Relaxed point defects in BaSn3O4 (P-62c)

Each is one defect in a periodic cell, named by the atoms that it adds and removes. Nearby atoms may have rearranged, and its site needn't be the most stable one. Unless it was free, the lattice is the bulk crystal's, which may come from another functional.

One O vacancy (Ba6O23Sn18, charge +2), loosely relaxed in r2SCAN:
47
Lattice="7.7064 0 -6.069 -3.8532 6.6739 -6.069 3.8532 6.6739 6.069" pbc="T T T"
Sn 1.912 5.457 -7.591
Sn 5.9 5.571 -7.555
Sn 3.756 8.973 -7.61
O 6.225 2.535 -6.068
O 2.4 4.133 -6.071
O 6.812 6.691 -6.07
O 6.251 10.783 -6.079
O -0.985 6.699 -6.013
O 2.388 9.139 -6.019
Sn 5.712 1.204 -4.554
O 3.85 2.225 -4.551
Ba 0.06 4.441 -4.553
Ba 7.656 4.408 -4.551
Sn 5.913 7.747 -4.562
O 7.712 8.902 -4.556
Sn 7.603 11.036 -4.56
Ba 3.844 11.193 -4.556
Sn 3.803 4.351 -4.548
Sn -2.28 7.295 -4.543
Sn 2.536 7.721 -4.548
O -0.982 6.687 -3.078
O 6.792 6.671 -3.057
O 2.394 9.155 -3.087
O 6.207 2.533 -3.032
O 2.407 4.118 -3.024
O 6.242 10.799 -3.05
Ba -0.001 8.896 -1.608
Ba 3.851 2.228 -1.46
Sn -0.091 2.294 -1.518
O 0.007 4.444 -1.506
O 7.691 4.434 -1.517
Sn 9.571 5.45 -1.497
Sn 1.891 5.451 -1.539
Sn 5.879 5.601 -1.525
Ba 7.706 8.896 -1.498
Sn 3.78 9 -1.499
O 3.854 11.131 -1.515
Sn 2.046 12.269 -1.536
O 2.452 4.176 0.04
O 6.779 6.679 0.001
O 2.356 9.223 -0.012
Sn 3.595 4.998 1.523
Sn 5.888 7.795 1.519
Sn 1.907 7.923 1.508
O 2.44 4.164 2.996
O 6.792 6.7 3.041
O 2.385 9.225 3.014

One O vacancy (Ba6O23Sn18, charge +1, atomic moments summing to 0.5 μB), loosely relaxed in r2SCAN:
47
Lattice="7.7064 0 -6.069 -3.8532 6.6739 -6.069 3.8532 6.6739 6.069" pbc="T T T"
Sn 1.887 5.44 -7.585
Sn 5.901 5.563 -7.557
Sn 3.726 8.951 -7.567
O 6.251 2.512 -6.064
O 2.381 4.11 -6.074
O -0.897 6.641 -6.084
O 6.815 6.656 -6.054
O 2.306 9.23 -6.062
O 6.253 10.818 -6.055
Sn 5.738 1.19 -4.551
Ba 0.021 4.389 -4.569
Sn 3.779 4.367 -4.568
Sn 1.838 7.9 -4.557
O 7.739 8.892 -4.563
Ba 3.859 11.125 -4.55
O 3.854 2.217 -4.546
Ba 7.679 4.418 -4.542
Sn -1.756 7.717 -4.548
Sn 5.904 7.743 -4.54
Sn 7.646 11.055 -4.535
O 2.298 9.234 -3.052
O 6.228 2.528 -3.041
O 2.387 4.14 -3.043
O -0.893 6.632 -3.02
O 6.825 6.656 -3.039
O 6.258 10.79 -3.033
Ba 3.825 2.257 -1.553
Sn 3.74 8.952 -1.56
Sn -0.068 2.265 -1.51
O 0.007 4.409 -1.487
O 7.706 4.418 -1.513
Sn 1.859 5.465 -1.545
Sn 9.57 5.469 -1.484
Sn 5.9 5.587 -1.522
Ba -0.028 8.928 -1.484
Ba 7.718 8.89 -1.518
O 3.845 11.091 -1.547
Sn 2.042 12.254 -1.547
O 2.449 4.188 0.018
O 6.819 6.663 -0.004
O 2.383 9.183 -0.011
Sn 3.668 4.847 1.518
Sn 5.898 7.756 1.499
Sn 1.905 7.879 1.508
O 2.438 4.189 3.019
O 6.804 6.667 3.015
O 2.403 9.169 3.031

One Ba vacancy (Ba5O24Sn18, charge -2), relaxed in r2SCAN:
47
Lattice="7.7064 0 -6.069 -3.8532 6.6739 -6.069 3.8532 6.6739 6.069" pbc="T T T"
Sn 3.765 9.017 -7.697
Sn 1.877 5.458 -7.583
Sn 5.923 5.581 -7.509
O 6.094 2.502 -6.154
O 6.829 6.812 -6.163
O 2.356 4.127 -6.072
O -0.909 6.647 -6.071
O 2.422 9.188 -6.078
O 6.24 10.845 -6.076
Sn 5.743 1.27 -4.556
O 3.813 2.226 -4.558
Sn 5.943 7.734 -4.564
Sn 1.915 7.875 -4.576
O 0.02 8.864 -4.562
O 7.735 8.932 -4.563
Ba 3.848 11.124 -4.615
Sn 7.623 11.069 -4.569
Sn 3.777 4.383 -4.543
Ba -0.008 4.454 -4.498
Sn -1.833 7.762 -4.546
O 2.409 9.205 -3.055
O 6.09 2.522 -2.967
O 2.372 4.158 -3.035
O -0.939 6.649 -3.041
O 6.845 6.818 -2.965
O 6.231 10.821 -3.047
O -0.006 4.444 -1.588
Sn 9.571 5.422 -1.623
Sn 5.928 5.582 -1.626
Ba 3.84 2.208 -1.526
Ba 0.026 8.898 -1.524
Ba 7.701 8.92 -1.524
Sn 3.784 8.983 -1.518
O 3.848 11.117 -1.544
Sn 2.03 12.245 -1.517
Sn -0.098 2.338 -1.434
O 7.703 4.447 -1.439
Sn 1.861 5.422 -1.437
O 2.499 4.033 -0.09
O 6.754 6.649 -0.004
O 2.398 9.236 -0.003
Sn 3.731 4.341 1.516
Sn 5.868 7.742 1.499
Sn 1.906 7.878 1.523
O 6.771 6.65 3.018
O 2.415 9.208 3.031
O 2.481 4.005 3.11

One Ba vacancy (Ba5O24Sn18, charge -1, atomic moments summing to 0.8 μB), relaxed in r2SCAN:
47
Lattice="7.7064 0 -6.069 -3.8532 6.6739 -6.069 3.8532 6.6739 6.069" pbc="T T T"
Sn 3.751 9.008 -7.692
Sn 1.882 5.464 -7.593
Sn 5.945 5.584 -7.502
O 6.09 2.516 -6.153
O 6.852 6.806 -6.163
O 2.366 4.138 -6.071
O -0.927 6.651 -6.069
O 2.415 9.19 -6.073
O 6.229 10.837 -6.079
Sn 5.757 1.281 -4.555
O 3.81 2.234 -4.557
Sn 5.959 7.72 -4.569
Sn 1.915 7.876 -4.571
O 0.008 8.863 -4.551
O 7.732 8.93 -4.561
Ba 3.844 11.12 -4.61
Sn 7.613 11.063 -4.577
Sn 3.758 4.367 -4.541
Ba -0.016 4.455 -4.507
Sn -1.846 7.76 -4.537
O 2.413 9.204 -3.053
O 6.232 10.824 -3.053
O 6.078 2.535 -2.961
O 2.371 4.166 -3.037
O -0.943 6.645 -3.034
O 6.875 6.808 -2.976
O -0.002 4.449 -1.588
Sn 9.571 5.424 -1.62
Sn 5.954 5.591 -1.64
Ba 3.834 2.188 -1.521
Ba 0.033 8.905 -1.527
Ba 7.701 8.927 -1.527
Sn 3.79 8.983 -1.522
O 3.854 11.124 -1.535
Sn 2.039 12.247 -1.522
Sn -0.098 2.333 -1.429
O 7.699 4.449 -1.437
Sn 1.864 5.419 -1.428
O 2.482 4.016 -0.093
O 6.744 6.65 -0.015
O 2.406 9.228 -0.005
Sn 3.705 4.328 1.508
Sn 5.867 7.74 1.498
Sn 1.92 7.884 1.525
O 6.777 6.65 3.013
O 2.416 9.212 3.033
O 2.477 4.015 3.109

One Sn vacancy (Ba6O24Sn17, charge -2), loosely relaxed in r2SCAN:
47
Lattice="7.7064 0 -6.069 -3.8532 6.6739 -6.069 3.8532 6.6739 6.069" pbc="T T T"
Sn 1.842 5.485 -7.609
Sn 5.936 5.594 -7.565
Sn 3.786 8.95 -7.633
O -0.628 6.582 -6.302
O 2.327 4.169 -6.069
O 2.449 9.192 -6.109
O 6.216 10.795 -6.088
O 6.223 2.431 -6.046
O 6.807 6.622 -5.965
O 3.795 2.257 -4.574
Ba 7.713 4.414 -4.552
Ba -0.111 4.681 -4.571
Sn 1.806 7.905 -4.584
O 0.14 9.101 -4.557
Sn 7.638 11.052 -4.594
Sn 5.631 1.178 -4.512
Sn 3.678 4.392 -4.506
Sn 5.911 7.777 -4.538
O 7.714 8.919 -4.528
Ba 3.853 11.062 -4.548
O 6.241 2.525 -3.068
O 6.28 10.806 -3.052
O 2.256 4.153 -3.026
O 6.802 6.689 -3.012
O 2.445 9.128 -3.035
O -0.595 6.559 -2.792
Ba -0.074 8.879 -1.746
O 3.885 11.037 -1.701
Sn -0.098 2.251 -1.509
O 7.698 4.438 -1.546
Sn 1.776 5.496 -1.504
Sn 9.573 5.486 -1.502
Sn 5.889 5.585 -1.519
Sn 3.785 8.936 -1.498
Ba 7.7 8.951 -1.511
Sn 2.101 12.262 -1.549
Ba 3.717 2.195 -1.298
O -0.02 4.346 -1.302
O 2.366 4.194 0.034
O 6.809 6.686 -0.029
O 2.373 9.275 -0.017
Sn 3.786 4.478 1.509
Sn 5.851 7.738 1.497
Sn 1.898 7.941 1.488
O 6.819 6.634 2.926
O 2.37 4.225 3.02
O 2.374 9.244 3.053

One Sn vacancy (Ba6O24Sn17, charge -1, atomic moments summing to 0.7 μB), loosely relaxed in r2SCAN:
47
Lattice="7.7064 0 -6.069 -3.8532 6.6739 -6.069 3.8532 6.6739 6.069" pbc="T T T"
Sn 1.841 5.493 -7.624
Sn 6.099 5.669 -7.642
Sn 3.745 8.954 -7.617
O -0.568 6.545 -6.273
O 6.124 2.431 -6.058
O 2.339 4.173 -6.081
O 2.39 9.214 -6.113
O 6.212 10.854 -6.089
O 6.823 6.59 -5.962
Ba -0.065 4.562 -4.644
Sn 5.9 7.776 -4.56
Sn 1.751 7.9 -4.583
O 7.701 8.926 -4.597
Ba 3.84 11.073 -4.558
Sn 7.636 11.076 -4.587
Sn 5.585 1.178 -4.497
O 3.751 2.26 -4.523
Sn 3.715 4.389 -4.542
Ba 7.7 4.394 -4.518
O 0.068 9.099 -4.541
O 6.21 2.529 -3.062
O 2.261 4.208 -3.064
O 6.292 10.801 -3.051
O 6.783 6.694 -3.026
O 2.396 9.136 -3.032
O 0.045 6.501 -2.573
Ba -0.036 9.052 -1.672
O 3.899 11.017 -1.696
Sn 1.678 5.436 -1.567
Sn -0.183 2.163 -1.486
O 7.675 4.448 -1.544
Sn 9.532 5.523 -1.502
Sn 5.862 5.593 -1.523
Sn 3.776 8.915 -1.543
Ba 7.653 8.917 -1.524
Sn 2.12 12.256 -1.522
Ba 3.709 2.192 -1.312
O -0.038 4.264 -1.267
O 2.363 4.277 0.004
O 6.772 6.693 -0.022
O 2.377 9.25 -0.044
Sn 3.792 4.486 1.508
Sn 5.822 7.727 1.516
Sn 1.873 7.928 1.467
O 2.367 4.279 3.015
O 6.799 6.639 2.952
O 2.346 9.216 3.039

One interstitial O atom (Ba6O25Sn18, charge -2), loosely relaxed in r2SCAN:
49
Lattice="7.7064 0 -6.069 -3.8532 6.6739 -6.069 3.8532 6.6739 6.069" pbc="T T T"
O 3.856 6.67 -10.662
Sn 1.912 5.504 -7.637
Sn 5.839 5.578 -7.637
Sn 3.813 8.943 -7.645
O 6.238 2.416 -6.092
O 2.36 4.156 -6.138
O 6.781 6.626 -6.127
O -1.021 6.73 -6.091
O 2.437 9.235 -6.135
O 6.357 10.865 -6.096
Sn 5.807 0.994 -4.581
Sn 3.719 4.356 -4.582
Ba 7.72 4.359 -4.588
Ba -0.082 4.489 -4.59
Sn 5.927 7.725 -4.584
Sn -2.037 7.817 -4.578
Sn 1.924 7.951 -4.59
O 7.713 8.767 -4.551
O 0.133 8.979 -4.553
Ba 3.933 11.172 -4.588
Sn 7.803 11.189 -4.577
O 3.724 2.292 -4.541
O 6.281 2.441 -3.092
O 2.304 4.19 -3.069
O 6.781 6.573 -3.08
O -1.02 6.683 -3.089
O 2.481 9.266 -3.08
O 6.315 10.889 -3.086
Ba 3.846 2.208 -1.563
Ba -0.006 8.916 -1.571
Ba 7.731 8.895 -1.555
Sn 3.832 9.014 -1.55
Sn -0.067 2.261 -1.532
O -0.043 4.424 -1.524
O 7.752 4.425 -1.537
Sn 1.83 5.487 -1.543
Sn 5.9 5.521 -1.544
Sn 9.639 5.49 -1.531
O 3.859 11.163 -1.523
Sn 2 12.267 -1.533
O 2.423 4.171 -0.071
O 6.744 6.68 -0.062
O 2.407 9.16 -0.066
Sn 3.817 4.396 1.466
Sn 1.893 7.842 1.468
Sn 5.849 7.777 1.474
O 2.441 4.193 3.014
O 6.722 6.671 3.006
O 2.418 9.143 3.006

One interstitial O atom (Ba6O25Sn18, charge -1, atomic moments summing to 0.7 μB), loosely relaxed in r2SCAN:
49
Lattice="7.7064 0 -6.069 -3.8532 6.6739 -6.069 3.8532 6.6739 6.069" pbc="T T T"
O 3.993 6.48 -10.653
Sn 1.901 5.497 -7.625
Sn 5.862 5.594 -7.63
Sn 3.815 8.951 -7.638
O 6.272 2.407 -6.081
O 2.366 4.156 -6.12
O -0.981 6.718 -6.089
O 6.792 6.655 -6.112
O 2.43 9.235 -6.127
O 6.282 10.833 -6.111
Sn 5.803 1.011 -4.576
O 3.781 2.265 -4.577
Sn 3.755 4.351 -4.581
Ba 7.726 4.369 -4.593
Ba -0.021 4.502 -4.583
Sn 5.913 7.746 -4.583
Sn -1.988 7.788 -4.584
Sn 1.912 7.934 -4.592
O 0.088 8.942 -4.575
O 7.715 8.872 -4.583
Sn 7.624 11.09 -4.584
Ba 3.847 11.183 -4.589
O 6.291 2.423 -3.095
O 2.347 4.167 -3.064
O 6.811 6.648 -3.072
O -0.984 6.688 -3.086
O 2.435 9.258 -3.072
O 6.267 10.835 -3.066
Ba 3.859 2.21 -1.558
O 7.733 4.435 -1.567
Sn 9.613 5.493 -1.552
Sn 5.898 5.555 -1.567
Ba -0.008 8.903 -1.602
Sn -0.061 2.278 -1.547
O -0.026 4.436 -1.529
Sn 1.856 5.483 -1.545
Ba 7.739 8.888 -1.51
Sn 3.8 9.018 -1.544
O 3.855 11.164 -1.54
Sn 1.999 12.279 -1.523
O 2.413 4.169 -0.056
O 6.742 6.676 -0.052
O 2.392 9.231 -0.038
Sn 3.815 4.377 1.466
Sn 5.86 7.791 1.477
Sn 1.906 7.892 1.475
O 2.433 4.188 3.007
O 6.721 6.684 3.012
O 2.395 9.209 3.005

One interstitial Ba atom (Ba7O24Sn18, charge +2), loosely relaxed in r2SCAN:
49
Lattice="7.7064 0 -6.069 -3.8532 6.6739 -6.069 3.8532 6.6739 6.069" pbc="T T T"
Sn 2.084 5.444 -7.629
Sn 5.81 5.766 -7.633
Sn 3.663 8.819 -7.64
O 6.298 2.299 -6.103
O -1.156 6.736 -6.104
O 6.426 10.977 -6.109
O 2.403 4.197 -6.042
O 6.726 6.652 -6.036
O 2.446 9.177 -6.04
Ba 7.53 4.359 -4.666
Ba 0.009 4.657 -4.664
Ba 4.034 11.021 -4.662
O 3.678 2.276 -4.604
O 7.751 8.722 -4.604
O 0.145 9.02 -4.607
Sn 3.714 4.418 -4.488
Sn 5.879 7.685 -4.487
Sn 1.985 7.923 -4.493
Sn 5.396 1.202 -4.342
Sn -1.654 8.082 -4.343
Sn 7.838 10.746 -4.342
O 6.01 2.553 -2.952
O 2.278 4.212 -3.012
O 6.769 6.53 -3.02
O -0.802 6.864 -2.955
O 2.516 9.274 -3.016
O 6.367 10.623 -2.946
Sn -0.115 2.587 -1.764
Sn 9.384 5.276 -1.769
Sn 2.294 12.144 -1.762
O 7.625 4.284 -1.519
O -0.095 4.605 -1.51
Sn 5.822 5.497 -1.492
Sn 1.86 5.559 -1.493
Sn 3.89 8.958 -1.497
O 4.039 11.123 -1.518
Ba 3.726 2.295 -1.406
Ba 7.706 8.753 -1.404
Ba 0.137 8.967 -1.405
O 2.312 4.183 0.006
O 6.792 6.57 0.01
O 2.481 9.248 0.009
Sn 3.731 4.489 1.495
Sn 5.807 7.649 1.494
Sn 2.029 7.867 1.496
O 2.315 3.899 2.934
O 7.009 6.708 2.933
O 2.238 9.391 2.93
Ba 3.856 6.671 6.048

One interstitial Ba atom (Ba7O24Sn18, charge +1, atomic moments summing to 0.4 μB), loosely relaxed in r2SCAN:
49
Lattice="7.7064 0 -6.069 -3.8532 6.6739 -6.069 3.8532 6.6739 6.069" pbc="T T T"
Sn 5.809 5.78 -7.651
Sn 3.655 8.816 -7.656
Sn 2.1 5.448 -7.64
O 6.294 2.312 -6.099
O -1.143 6.723 -6.103
O 6.425 10.956 -6.107
O 2.415 4.191 -6.048
O 6.723 6.653 -6.037
O 2.447 9.175 -6.043
Ba 7.546 4.357 -4.67
Ba 0.009 4.65 -4.668
Ba 4.035 11.037 -4.673
O 3.661 2.258 -4.583
O 7.763 8.72 -4.591
O 0.141 9.031 -4.601
Sn 3.725 4.397 -4.49
Sn 5.883 7.705 -4.494
Sn 1.972 7.923 -4.496
Sn 5.393 1.166 -4.359
Sn -1.674 8.093 -4.354
Sn 7.863 10.759 -4.346
O 5.987 2.532 -2.96
O 2.286 4.215 -3.014
O 6.762 6.543 -3.025
O -0.799 6.895 -2.957
O 2.516 9.28 -3.02
O 6.392 10.611 -2.944
Sn 2.282 12.118 -1.75
Sn -0.094 2.593 -1.739
Sn 9.37 5.298 -1.737
O 7.597 4.282 -1.555
O -0.089 4.633 -1.542
Sn 5.797 5.499 -1.516
Sn 1.868 5.582 -1.506
Sn 3.905 8.952 -1.507
O 4.058 11.118 -1.535
Ba 3.711 2.285 -1.402
Ba 7.707 8.734 -1.391
Ba 0.15 8.976 -1.393
O 2.325 4.227 0.01
O 6.73 6.56 0.009
O 2.516 9.218 0.018
Ba 0.003 13.342 -0.008
Sn 3.731 4.512 1.52
Sn 5.772 7.637 1.518
Sn 2.05 7.849 1.522
O 6.998 6.677 2.932
O 2.253 9.393 2.943
O 2.309 3.92 2.95

One interstitial Sn atom (Ba6O24Sn19, charge +4), loosely relaxed in r2SCAN:
49
Lattice="7.7064 0 -6.069 -3.8532 6.6739 -6.069 3.8532 6.6739 6.069" pbc="T T T"
Sn 3.794 7.259 -8.848
Sn 1.837 5.416 -7.565
Sn 6.091 5.589 -7.575
Sn 4.287 9.378 -6.994
O 6.145 2.617 -6.104
O 5.874 10.668 -6.088
O 2.424 4.283 -6.021
O 6.849 6.588 -5.991
O -0.858 6.813 -5.988
O 2.616 9.392 -5.883
Sn 5.488 1.203 -4.795
Sn 5.86 7.699 -4.558
O 7.658 8.901 -4.589
Sn 7.384 10.983 -4.58
O 3.778 2.326 -4.543
Ba 0.079 4.489 -4.484
Sn 3.81 4.476 -4.482
Sn 2.103 7.934 -4.469
O 0.193 8.994 -4.455
Ba 7.643 4.385 -4.449
Sn -1.513 7.864 -4.417
Ba 3.637 11.337 -4.288
O 6.381 2.174 -3.136
O 2.457 4.194 -2.955
O -0.642 6.708 -2.957
O 6.703 6.76 -2.957
O 6.09 10.736 -2.992
O 2.499 9.203 -2.905
O 7.69 4.587 -1.609
Sn -0.165 2.287 -1.522
Ba 4.04 2.322 -1.493
O 0.068 4.395 -1.483
Sn 9.608 5.526 -1.536
Ba 0.224 8.901 -1.451
Ba 7.588 8.943 -1.524
Sn 1.971 5.405 -1.357
Sn 5.829 5.675 -1.429
Sn 3.85 9.041 -1.373
O 3.807 11.252 -1.387
Sn 1.971 12.443 -1.375
O 2.373 3.99 0.129
O 6.698 6.76 0.111
O 2.421 9.269 0.1
Sn 3.743 4.445 1.606
Sn 5.804 7.885 1.623
Sn 1.899 7.975 1.602
O 2.279 9.364 3.081
O 2.408 4.058 3.157
O 6.744 6.849 3.17

One interstitial Sn atom (Ba6O24Sn19, charge +2), loosely relaxed in r2SCAN:
49
Lattice="7.7064 0 -6.069 -3.8532 6.6739 -6.069 3.8532 6.6739 6.069" pbc="T T T"
Sn 1.989 5.467 -7.622
Sn 5.836 5.663 -7.624
Sn 3.738 8.888 -7.624
O 6.202 2.54 -6.087
O 2.407 4.179 -6.073
O -0.864 6.714 -6.083
O 6.749 6.66 -6.07
O 2.41 9.181 -6.077
O 6.264 10.762 -6.087
O 3.759 2.268 -4.559
Ba 0.046 4.504 -4.591
Ba 7.634 4.459 -4.587
O 7.728 8.795 -4.555
O 0.089 8.973 -4.556
Ba 3.88 11.054 -4.586
Sn 5.569 1.286 -4.511
Sn 3.739 4.428 -4.525
Sn 5.864 7.705 -4.531
Sn -1.657 7.875 -4.51
Sn 1.96 7.89 -4.535
Sn 7.659 10.852 -4.506
O 6.161 2.54 -3.03
O 2.346 4.166 -3.011
O 6.776 6.617 -3.015
O -0.863 6.739 -3.028
O 2.45 9.222 -3.022
O 6.281 10.727 -3.023
Sn -0.132 2.482 -1.603
Sn 9.471 5.31 -1.596
Sn 2.235 12.233 -1.592
Ba 3.852 2.295 -1.484
O 7.641 4.37 -1.517
O -0.034 4.535 -1.526
Sn 1.897 5.506 -1.494
Sn 5.839 5.574 -1.492
Ba 0.073 8.881 -1.491
Sn 3.819 8.942 -1.499
Ba 7.665 8.856 -1.488
O 3.949 11.101 -1.519
O 2.353 4.143 0.011
O 6.796 6.651 0.009
O 2.41 9.213 0.006
Sn 3.75 4.444 1.517
Sn 5.848 7.71 1.523
Sn 1.961 7.868 1.521
O 2.336 4.036 2.993
O 6.912 6.668 2.986
O 2.341 9.309 2.983
Sn 3.851 6.673 6.056

One interstitial Sn atom (Ba6O24Sn19, charge +3, atomic moments summing to 0.8 μB), loosely relaxed in r2SCAN:
49
Lattice="7.7064 0 -6.069 -3.8532 6.6739 -6.069 3.8532 6.6739 6.069" pbc="T T T"
Sn 2.001 5.48 -7.619
Sn 5.818 5.651 -7.616
Sn 3.752 8.873 -7.614
O 6.144 2.63 -6.091
O 2.423 4.198 -6.069
O -0.755 6.711 -6.091
O 6.723 6.659 -6.068
O 2.42 9.16 -6.072
O 6.22 10.686 -6.095
Sn 5.596 1.33 -4.552
Ba 0.08 4.501 -4.57
Ba 7.638 4.484 -4.576
Sn -1.633 7.825 -4.56
O 7.726 8.8 -4.552
Ba 3.857 11.048 -4.577
O 3.767 2.257 -4.542
Sn 3.761 4.435 -4.52
Sn 5.852 7.695 -4.516
Sn 1.966 7.888 -4.52
O 0.077 8.959 -4.544
Sn 7.617 10.85 -4.546
O 6.198 2.529 -3.045
O 2.364 4.17 -3.003
O 6.796 6.62 -3.009
O -0.9 6.716 -3.042
O 2.427 9.243 -3.013
O 6.281 10.755 -3.036
Sn -0.184 2.494 -1.571
Sn 9.473 5.267 -1.574
Sn 2.269 12.259 -1.556
Ba 3.89 2.309 -1.504
O 7.637 4.367 -1.516
O -0.021 4.535 -1.528
Sn 1.913 5.491 -1.483
Sn 5.849 5.581 -1.489
Ba 0.038 8.839 -1.503
Ba 7.632 8.885 -1.5
Sn 3.786 8.951 -1.491
O 3.95 11.095 -1.53
O 2.358 4.114 0.009
O 6.827 6.645 0.016
O 2.379 9.279 0.009
Sn 3.748 4.424 1.521
Sn 5.859 7.706 1.51
Sn 1.959 7.902 1.502
O 2.335 4.03 2.997
O 6.889 6.672 2.99
O 2.326 9.309 2.988
Sn 3.856 6.652 6.039

One interstitial Sn atom (Ba6O24Sn19, charge +1, atomic moments summing to 0.6 μB), loosely relaxed in r2SCAN:
49
Lattice="7.7064 0 -6.069 -3.8532 6.6739 -6.069 3.8532 6.6739 6.069" pbc="T T T"
Sn 1.978 5.472 -7.655
Sn 5.83 5.663 -7.615
Sn 3.729 8.889 -7.611
O 6.397 2.207 -6.087
O 2.393 4.198 -6.088
O -0.829 6.689 -6.079
O 6.742 6.661 -6.064
O 2.413 9.19 -6.058
O 6.26 10.664 -6.097
Sn 7.52 0.27 -6.048
Ba 0.005 4.515 -4.655
O 3.731 2.311 -4.6
Ba 7.623 4.382 -4.595
O 7.745 8.789 -4.566
O 0.082 8.962 -4.568
Ba 3.881 11.068 -4.562
Sn 3.727 4.452 -4.544
Sn 5.894 7.731 -4.52
Sn -1.669 7.833 -4.532
Sn 1.956 7.879 -4.541
Sn 7.704 10.907 -4.548
Sn 5.426 1.132 -4.298
O 6.128 2.544 -3
O 2.323 4.241 -3.032
O 6.804 6.614 -3.013
O -0.868 6.723 -3.027
O 2.469 9.194 -3.033
O 6.313 10.749 -3.045
Sn 0.078 2.504 -1.786
O 3.95 11.124 -1.566
Sn 2.136 12.24 -1.577
O 7.647 4.366 -1.502
O -0.057 4.552 -1.45
Sn 9.504 5.284 -1.545
Sn 1.865 5.547 -1.485
Sn 5.86 5.584 -1.49
Ba 0.098 8.878 -1.491
Ba 7.75 8.856 -1.493
Sn 3.864 8.965 -1.521
Ba 3.806 2.322 -1.441
O 2.356 4.176 0.01
O 6.802 6.66 0.021
O 2.45 9.185 -0.012
Sn 3.748 4.444 1.535
Sn 5.808 7.75 1.497
Sn 1.963 7.854 1.507
O 2.33 4.038 2.999
O 6.805 6.759 3.026
O 2.372 9.265 2.984

O in place of one Ba atom (Ba5O25Sn18, charge +2), loosely relaxed in r2SCAN:
48
Lattice="7.7064 0 -6.069 -3.8532 6.6739 -6.069 3.8532 6.6739 6.069" pbc="T T T"
Sn 1.805 5.622 -7.641
Sn 3.68 9.106 -7.59
Sn 6.399 5.212 -6.968
O 6.202 3.188 -6.334
O 2.394 4.314 -6.149
O 6.219 11.092 -6.055
O -1.037 6.492 -6.022
O 7.059 6.755 -5.956
O 2.24 9.24 -6.031
Sn 6.008 1.685 -4.689
O 8.493 2.109 -4.655
O 3.936 2.4 -4.744
Sn 3.874 4.518 -4.745
O 7.738 9.139 -4.612
Ba 3.76 11.18 -4.613
Sn 7.585 11.245 -4.6
Ba 0.186 4.383 -4.538
Sn 5.964 7.832 -4.528
Sn 1.783 7.914 -4.53
Sn -2.052 7.026 -4.396
O -0.42 8.479 -4.222
O 2.672 4.31 -3.121
O 2.249 9.268 -3.057
O 6.083 2.713 -2.951
O 6.872 6.931 -2.95
O 6.354 11.016 -3.034
O -1.441 6.171 -2.701
Sn 5.885 5.676 -1.664
O 3.859 11.179 -1.681
Ba 3.884 2.206 -1.634
Sn -0.058 2.285 -1.591
O 0.406 4.417 -1.622
Sn 2.205 5.588 -1.557
Sn 3.72 9.042 -1.588
Ba 7.632 9.008 -1.563
Sn 1.993 12.209 -1.643
Sn 9.435 5.681 -1.528
O 7.658 4.545 -1.398
Ba -0.029 9.018 -1.446
O 2.869 4.195 -0.149
O 6.665 6.694 -0.002
O 2.395 9.374 -0.026
Sn 2.296 3.459 1.527
Sn 5.947 7.896 1.466
Sn 1.904 8.012 1.493
O 6.759 6.74 2.983
O 2.414 9.378 3.006
O 2.533 4.297 3.228

O in place of one Ba atom (Ba5O25Sn18, charge -2), loosely relaxed in r2SCAN:
48
Lattice="7.7064 0 -6.069 -3.8532 6.6739 -6.069 3.8532 6.6739 6.069" pbc="T T T"
Sn 3.659 8.906 -7.741
Sn 1.859 5.411 -7.637
Sn 5.909 5.474 -7.555
O 6.059 2.613 -6.155
O 6.779 6.741 -6.208
O 2.32 4.09 -6.127
O -0.959 6.586 -6.125
O 2.358 9.156 -6.125
O 6.198 10.847 -6.108
Sn 5.721 1.266 -4.655
O 3.761 2.168 -4.632
Sn 3.756 4.327 -4.609
Sn -1.877 7.698 -4.593
Sn 5.894 7.677 -4.627
Sn 1.879 7.816 -4.633
O -0.017 8.802 -4.607
O 7.682 8.886 -4.639
Sn 7.632 11.012 -4.585
Ba 3.799 11.074 -4.615
Ba -0.005 4.422 -4.538
O 2.365 4.109 -3.085
O -0.976 6.602 -3.086
O 2.378 9.141 -3.111
O 6.207 10.79 -3.111
O 5.997 2.464 -2.998
O 6.76 6.741 -3.024
O 9.729 7.023 -1.809
O -0.02 4.387 -1.65
Sn 9.48 5.142 -1.685
Sn 5.823 5.547 -1.674
Ba 3.736 2.136 -1.6
Ba 0.046 8.767 -1.567
Ba 7.671 8.835 -1.577
Sn 3.756 8.941 -1.562
O 3.818 11.081 -1.641
Sn 1.979 12.18 -1.564
Sn -0.243 2.188 -1.525
O 7.629 4.388 -1.523
Sn 1.821 5.363 -1.49
O 2.502 3.996 -0.138
O 6.698 6.563 -0.053
O 2.363 9.218 -0.076
Sn 3.775 4.268 1.416
Sn 5.817 7.689 1.436
Sn 1.897 7.861 1.508
O 2.361 9.323 2.901
O 2.501 3.934 3.028
O 6.704 6.593 2.959

O in place of one Ba atom (Ba5O25Sn18, charge -4), loosely relaxed in r2SCAN:
48
Lattice="7.7064 0 -6.069 -3.8532 6.6739 -6.069 3.8532 6.6739 6.069" pbc="T T T"
Sn 3.887 8.96 -7.668
Sn 1.775 5.277 -7.551
Sn 6.015 5.563 -7.517
O 6.217 2.476 -6.142
O -0.872 6.525 -6.055
O 6.906 6.733 -6.124
O 2.551 9.132 -6.062
O 6.291 10.846 -6.101
Sn 3.726 4.531 -4.7
O 0.054 8.836 -4.722
Ba 3.893 11.106 -4.662
Sn 5.761 1.23 -4.573
Sn -1.758 7.719 -4.569
Sn 1.951 7.84 -4.563
O 7.847 8.929 -4.592
Sn 7.674 11.029 -4.583
O 3.928 2.344 -4.523
Ba 0.016 4.406 -4.455
Sn 5.9 7.42 -4.426
O 5.327 5.39 -3.795
O 6.259 10.822 -3.108
O 2.51 4.24 -3.022
O -0.833 6.688 -3.023
O 2.307 9.157 -3.048
O 6.199 2.335 -2.905
O 7.08 6.943 -2.786
O 3.71 11.118 -1.904
Sn 9.632 5.397 -1.674
Sn 5.988 5.586 -1.676
Ba 3.937 2.27 -1.552
O 0.095 4.427 -1.606
Sn 2.018 12.317 -1.602
O 7.785 4.399 -1.527
Sn 3.889 8.989 -1.529
Ba 7.786 9.002 -1.506
Sn 0.014 2.324 -1.42
Sn 1.94 5.475 -1.429
Ba 0.076 8.862 -1.433
O 5.574 10.232 -0.326
O 2.543 4.075 -0.082
O 2.52 9.278 0.02
O 7.008 6.728 0.077
Sn 3.827 4.303 1.503
Sn 5.984 7.828 1.452
Sn 1.964 7.89 1.516
O 2.576 3.941 3.092
O 6.832 6.821 3.077
O 2.523 9.174 3.056
